Relaxed point defects in InAlN2 (Pmc21)

Each is one defect in a periodic cell, named by the atoms that it adds and removes. Nearby atoms may have rearranged, and its site needn't be the most stable one. Unless it was free, the lattice is the bulk crystal's, which may come from another functional.

Ni in place of one In atom (Al16In15N32Ni, charge -1, atomic moments summing to 1.8 μB), relaxed in r2SCAN:
64
Lattice="-6.5874 5.7712 5.372 -6.5874 5.7712 -5.372 -6.5874 -5.7712 5.372" pbc="T T T"
In -6.583 4.799 -2.764
N -9.867 6.867 -2.196
N -8.214 3.672 -1.901
N -4.953 3.672 -1.901
In -9.965 1.022 0.006
In -6.584 1.017 -0.002
In -3.204 1.023 0.007
Al -11.554 3.778 -0.004
Al -8.229 3.809 -0.017
Al -4.938 3.809 -0.017
In -9.882 6.793 -0.004
Al -11.543 9.623 -0.017
N -13.17 10.54 0.439
N -13.171 4.7 0.494
N -9.889 4.666 0.491
N -6.583 4.653 0.518
N -11.627 2.081 0.79
N -8.256 2.099 0.777
N -4.912 2.099 0.777
N -11.529 7.907 0.793
In -9.877 -1.019 2.684
In -6.583 -1.021 2.684
In -3.29 -1.02 2.684
Al -14.783 1.95 2.658
Al -11.56 1.949 2.656
Al -8.241 1.959 2.659
Al -4.925 1.959 2.66
In -16.459 4.753 2.68
In -13.171 4.756 2.681
In -9.882 4.753 2.681
In -6.583 4.776 2.727
Al -14.817 7.741 2.675
Al -11.524 7.741 2.676
N -13.171 1.092 3.243
N -9.888 1.096 3.175
N -6.583 1.098 3.167
N -16.461 6.867 3.182
N -13.17 6.869 3.181
N -9.88 6.867 3.182
N -8.229 -2.116 3.483
N -4.938 -2.116 3.482
N -8.237 3.649 3.476
N -4.929 3.649 3.476
N -14.813 3.654 3.48
N -11.528 3.653 3.479
Ni -6.589 -4.712 5.291
Al -8.201 -1.992 5.369
In -13.17 0.999 5.409
In -9.871 1.023 5.368
In -6.583 1.034 5.361
Al -14.821 3.809 5.36
Al -11.521 3.809 5.359
Al -8.21 3.852 5.355
N -9.865 -1.104 5.862
N -16.461 4.679 5.866
N -13.171 4.673 5.868
N -9.88 4.679 5.865
N -8.13 -3.687 6.166
N -14.824 2.114 6.178
N -11.517 2.115 6.177
N -8.224 2.136 6.165
Al -14.798 1.942 8.066
Al -11.542 1.942 8.066
N -13.169 1.082 8.569

Ni in place of one In atom (Al16In15N32Ni, charge +1, atomic moments summing to 1.8 μB), loosely relaxed in r2SCAN:
64
Lattice="-6.5874 5.7712 5.372 -6.5874 5.7712 -5.372 -6.5874 -5.7712 5.372" pbc="T T T"
In -6.584 4.781 -2.725
N -9.856 6.873 -2.213
N -8.219 3.677 -1.898
N -4.948 3.677 -1.899
In -9.924 0.991 -0.018
In -6.584 1.016 -0.007
In -3.244 0.992 -0.018
Al -11.578 3.815 -0.037
Al -8.236 3.815 -0.015
Al -4.93 3.814 -0.016
In -9.885 6.79 -0.001
Al -11.512 9.62 -0.033
N -13.171 10.622 0.433
N -9.911 4.645 0.493
N -13.171 4.703 0.502
N -6.583 4.662 0.54
N -11.72 2.02 0.731
N -8.273 2.101 0.777
N -4.895 2.101 0.776
N -11.535 7.922 0.788
In -9.877 -1.015 2.679
In -6.583 -1.006 2.655
In -3.29 -1.015 2.68
Al -14.769 1.935 2.684
Al -11.573 1.935 2.684
Al -8.242 1.965 2.667
Al -4.925 1.965 2.667
In -16.454 4.754 2.678
In -13.171 4.772 2.692
In -9.888 4.754 2.678
In -6.583 4.781 2.74
Al -14.812 7.746 2.674
Al -11.529 7.746 2.675
N -13.171 1.077 3.23
N -9.898 1.101 3.159
N -6.584 1.105 3.159
N -16.458 6.867 3.183
N -13.171 6.876 3.183
N -9.883 6.867 3.183
N -8.226 -2.097 3.47
N -4.941 -2.097 3.47
N -14.811 3.641 3.464
N -11.531 3.641 3.464
N -8.238 3.662 3.473
N -4.929 3.662 3.472
Al -8.176 -1.957 5.334
Al -8.243 3.85 5.339
Ni -6.583 -4.746 5.366
In -13.17 0.991 5.388
In -9.869 1.019 5.372
In -6.583 1.037 5.353
Al -14.811 3.795 5.355
Al -11.53 3.795 5.355
N -13.171 4.674 5.848
N -9.842 -1.126 5.864
N -16.454 4.675 5.863
N -9.888 4.676 5.863
N -8.035 -3.752 6.103
N -14.809 2.095 6.198
N -11.532 2.095 6.197
N -8.219 2.151 6.16
Al -14.821 1.964 8.088
Al -11.52 1.964 8.087
N -13.17 1.107 8.745

Ni in place of one In atom (Al16In15N32Ni, charge +3), loosely relaxed in r2SCAN:
64
Lattice="-6.5874 5.7712 5.372 -6.5874 5.7712 -5.372 -6.5874 -5.7712 5.372" pbc="T T T"
In -9.835 4.831 -2.713
In -6.587 4.814 -2.654
N -9.857 6.892 -2.216
N -8.22 3.681 -1.923
N -4.953 3.681 -1.922
In -9.893 6.766 -0.051
Al -11.395 9.512 -0.063
In -9.93 1.027 -0.016
In -6.587 1.027 -0.018
In -3.242 1.027 -0.016
Al -8.252 3.812 -0.033
Al -4.921 3.811 -0.032
Al -11.543 3.858 -0.047
Ni -13.174 1.484 0.163
N -13.173 10.393 0.373
N -13.174 4.715 0.454
N -9.888 4.68 0.465
N -6.586 4.698 0.526
N -8.26 2.114 0.758
N -4.913 2.114 0.758
N -11.594 2.151 0.786
N -11.522 7.881 0.784
In -6.585 -0.998 2.634
Al -8.253 1.932 2.627
Al -4.919 1.932 2.628
In -13.172 4.777 2.648
In -9.912 4.755 2.638
In -9.926 -0.941 2.658
Al -14.796 1.982 2.682
Al -11.552 1.982 2.682
In -6.587 4.519 2.664
Al -14.755 7.739 2.663
Al -11.592 7.74 2.663
N -6.587 1.107 3.14
N -13.174 1.11 3.211
N -9.903 1.12 3.156
N -16.395 6.858 3.181
N -13.173 6.864 3.177
N -9.951 6.859 3.182
N -8.247 -2.073 3.449
N -4.925 -2.074 3.45
N -8.288 3.631 3.454
N -4.885 3.632 3.454
N -14.808 3.677 3.46
N -11.538 3.676 3.461
N -6.588 5.698 4.962
Al -8.216 -1.913 5.325
In -9.867 0.995 5.321
In -6.585 1.035 5.32
Al -8.365 3.74 5.31
Al -14.799 3.856 5.325
Al -11.548 3.855 5.326
In -13.174 1.028 5.384
N -9.871 -1.092 5.835
N -13.173 4.693 5.849
N -16.456 4.695 5.854
N -9.891 4.695 5.854
N -14.834 2.126 6.15
N -11.514 2.125 6.15
N -8.166 -3.619 6.159
N -8.238 2.108 6.156
Al -15.233 2.187 7.918
Al -11.114 2.186 7.919
In -9.849 -1.016 8.009

Ni in place of one In atom (Al16In15N32Ni, charge -3, atomic moments summing to 1.7 μB), loosely relaxed in r2SCAN:
64
Lattice="-6.5874 5.7712 5.372 -6.5874 5.7712 -5.372 -6.5874 -5.7712 5.372" pbc="T T T"
In -6.574 4.798 -2.784
In -9.873 4.755 -2.682
N -9.858 6.874 -2.19
N -8.202 3.672 -1.898
N -4.951 3.669 -1.898
In -9.99 1.027 0.01
In -6.567 1.012 -0.004
In -3.135 0.999 -0.015
Al -11.554 3.764 -0.004
Al -8.216 3.801 -0.015
Al -4.93 3.803 -0.015
In -9.872 6.787 0.005
Al -11.528 9.61 -0.027
N -13.155 10.468 0.424
N -6.575 4.645 0.536
N -13.162 4.72 0.484
N -9.875 4.66 0.484
N -11.609 2.1 0.79
N -8.242 2.093 0.77
N -4.881 2.088 0.762
N -11.518 7.907 0.792
Al -11.555 1.956 2.632
Al -8.236 1.959 2.646
Al -4.909 1.961 2.642
In -9.877 -1.017 2.681
In -6.579 -1.018 2.691
Al -14.782 1.971 2.668
In -16.451 4.763 2.676
In -13.167 4.756 2.671
In -9.883 4.751 2.677
Al -14.816 7.743 2.678
Al -11.524 7.742 2.67
In -6.583 4.794 2.764
N -13.169 1.096 3.232
N -9.882 1.101 3.17
N -6.572 1.111 3.153
N -16.459 6.878 3.184
N -13.169 6.875 3.177
N -9.889 6.874 3.156
N -8.233 -2.113 3.485
N -4.931 -2.112 3.485
N -11.53 3.647 3.491
N -8.241 3.637 3.473
N -4.916 3.644 3.466
N -14.811 3.664 3.5
Ni -6.879 -4.834 5.292
Al -8.214 3.853 5.35
Al -8.2 -1.959 5.365
In -13.167 0.987 5.394
In -9.878 1.037 5.362
In -6.579 1.048 5.352
Al -14.814 3.814 5.371
Al -11.527 3.803 5.368
N -9.872 -1.082 5.856
N -16.456 4.674 5.864
N -13.168 4.67 5.875
N -9.891 4.652 5.88
N -8.161 -3.589 6.208
N -14.809 2.116 6.184
N -11.53 2.111 6.19
N -8.229 2.137 6.17
Al -14.789 1.938 8.08
Al -11.548 1.944 8.083
N -13.166 1.099 8.594

Ni in place of one In atom (Al16In15N32Ni, charge -2, atomic moments summing to 1 μB), loosely relaxed in r2SCAN:
64
Lattice="-6.5874 5.7712 5.372 -6.5874 5.7712 -5.372 -6.5874 -5.7712 5.372" pbc="T T T"
In -6.583 4.853 -2.753
N -9.869 6.867 -2.22
N -8.211 3.677 -1.92
N -4.957 3.677 -1.92
In -10.016 1.039 -0.008
In -6.583 1.019 -0.023
In -3.15 1.041 -0.009
Al -11.567 3.771 -0.022
Al -8.219 3.805 -0.032
Al -4.946 3.805 -0.032
In -9.875 6.781 -0.038
Al -11.524 9.585 -0.036
Ni -13.178 0.789 0.427
N -13.17 10.387 0.413
N -6.583 4.63 0.529
N -13.17 4.722 0.462
N -9.885 4.663 0.466
N -8.263 2.087 0.746
N -4.903 2.087 0.746
N -11.638 2.114 0.812
N -11.516 7.876 0.777
Al -8.246 1.96 2.624
Al -4.92 1.959 2.625
In -13.17 4.767 2.644
In -9.884 -1.019 2.66
In -6.582 -1.025 2.662
In -3.284 -1.018 2.66
Al -14.769 1.964 2.674
Al -11.571 1.963 2.674
In -9.874 4.767 2.652
Al -14.817 7.743 2.66
Al -11.523 7.743 2.661
In -6.583 4.799 2.785
N -6.584 1.101 3.135
N -9.884 1.095 3.152
N -16.466 6.877 3.166
N -13.171 6.874 3.162
N -9.875 6.876 3.166
N -13.17 1.138 3.349
N -8.233 -2.104 3.462
N -4.932 -2.106 3.463
N -8.251 3.637 3.455
N -4.916 3.636 3.455
N -14.818 3.691 3.457
N -11.523 3.69 3.457
Al -8.186 -1.998 5.349
In -9.879 1.011 5.334
In -6.584 1.047 5.332
Al -14.831 3.835 5.331
Al -11.511 3.834 5.33
Al -8.23 3.815 5.336
In -13.171 1.012 5.534
N -9.868 -1.107 5.838
N -16.473 4.693 5.845
N -13.171 4.68 5.847
N -9.87 4.694 5.844
N -8.238 2.106 6.149
N -14.876 2.159 6.138
N -11.466 2.158 6.137
N -8.116 -3.654 6.185
In -9.882 -1.004 8.025
Al -14.802 1.96 8.023
Al -11.54 1.959 8.022
N -13.171 1.109 8.279

Ni in place of one In atom (Al16In15N32Ni, atomic moments summing to 2.6 μB), loosely relaxed in r2SCAN:
64
Lattice="-6.5874 5.7712 5.372 -6.5874 5.7712 -5.372 -6.5874 -5.7712 5.372" pbc="T T T"
In -6.584 4.784 -2.736
N -9.866 6.872 -2.203
N -8.217 3.675 -1.898
N -4.95 3.675 -1.898
In -9.921 1.006 -0.01
In -6.584 1.018 -0.005
In -3.246 1.007 -0.009
Al -11.561 3.79 -0.024
Al -8.231 3.814 -0.012
Al -4.936 3.814 -0.012
In -9.883 6.793 0
Al -11.524 9.624 -0.027
N -13.171 10.593 0.436
N -13.171 4.69 0.5
N -9.902 4.656 0.493
N -6.584 4.673 0.535
N -11.651 2.034 0.738
N -8.256 2.105 0.78
N -4.912 2.105 0.779
N -11.536 7.918 0.789
In -9.877 -1.015 2.68
In -6.583 -1.012 2.665
In -3.29 -1.014 2.681
Al -14.785 1.938 2.654
Al -11.557 1.938 2.654
Al -8.237 1.965 2.664
Al -4.93 1.965 2.664
In -16.457 4.754 2.678
In -13.171 4.761 2.688
In -9.885 4.753 2.679
In -6.583 4.795 2.741
Al -14.813 7.743 2.674
Al -11.528 7.743 2.674
N -13.171 1.086 3.213
N -9.889 1.099 3.168
N -6.584 1.101 3.167
N -16.456 6.867 3.179
N -13.171 6.87 3.18
N -9.885 6.867 3.18
N -8.229 -2.099 3.474
N -4.938 -2.1 3.474
N -14.814 3.64 3.466
N -11.528 3.64 3.466
N -8.234 3.661 3.473
N -4.933 3.661 3.474
Al -8.193 -1.981 5.348
Al -8.231 3.853 5.345
Ni -6.582 -4.741 5.368
In -13.17 1.001 5.373
In -9.871 1.022 5.372
In -6.583 1.026 5.36
Al -14.814 3.796 5.356
Al -11.527 3.797 5.356
N -9.853 -1.115 5.864
N -16.454 4.674 5.863
N -13.171 4.672 5.852
N -9.888 4.674 5.864
N -8.102 -3.737 6.11
N -14.809 2.098 6.194
N -11.532 2.098 6.194
N -8.218 2.147 6.161
Al -14.812 1.958 8.088
Al -11.529 1.958 8.088
N -13.171 1.116 8.718

Ni in place of one In atom (Al16In15N32Ni, charge +2, atomic moments summing to 0.9 μB), loosely relaxed in r2SCAN:
64
Lattice="-6.5874 5.7712 5.372 -6.5874 5.7712 -5.372 -6.5874 -5.7712 5.372" pbc="T T T"
In -6.577 4.801 -2.699
N -9.846 6.876 -2.212
N -8.213 3.69 -1.907
N -4.939 3.691 -1.909
Al -11.47 9.629 -0.06
Ni -13.164 1.017 -0.005
In -9.9 0.991 -0.019
In -6.576 1.024 -0.007
In -3.253 0.991 -0.018
Al -11.575 3.831 -0.038
Al -8.232 3.821 -0.021
Al -4.919 3.821 -0.022
In -9.881 6.798 0.001
N -13.16 10.682 0.387
N -13.163 4.709 0.512
N -9.91 4.651 0.489
N -6.576 4.669 0.528
N -11.735 1.999 0.72
N -8.266 2.11 0.775
N -4.887 2.111 0.774
N -11.538 7.947 0.784
In -9.866 -1.007 2.677
In -6.576 -0.999 2.651
In -3.288 -1.009 2.679
Al -14.761 1.94 2.694
Al -11.567 1.94 2.695
Al -8.236 1.965 2.663
Al -4.915 1.964 2.663
In -6.576 4.744 2.71
In -16.435 4.76 2.671
In -13.163 4.78 2.703
In -9.892 4.759 2.674
Al -14.797 7.757 2.672
Al -11.533 7.757 2.672
N -13.164 1.086 3.235
N -9.893 1.106 3.159
N -6.576 1.11 3.158
N -16.436 6.869 3.187
N -13.165 6.884 3.182
N -9.894 6.869 3.187
N -8.215 -2.093 3.473
N -4.938 -2.094 3.476
N -14.802 3.642 3.467
N -11.525 3.642 3.468
N -8.239 3.668 3.46
N -4.913 3.668 3.458
Al -8.164 -1.938 5.331
In -6.575 1.045 5.349
Al -8.267 3.857 5.314
In -13.162 0.999 5.392
In -9.861 1.029 5.374
Al -14.795 3.797 5.359
Al -11.53 3.798 5.36
N -13.163 4.681 5.848
N -9.829 -1.119 5.858
N -16.437 4.681 5.864
N -9.889 4.682 5.865
N -8.007 -3.769 6.089
N -14.801 2.094 6.219
N -11.528 2.095 6.218
N -8.201 2.174 6.155
Al -14.852 1.971 8.105
Al -11.478 1.972 8.105
N -13.166 1.07 8.816
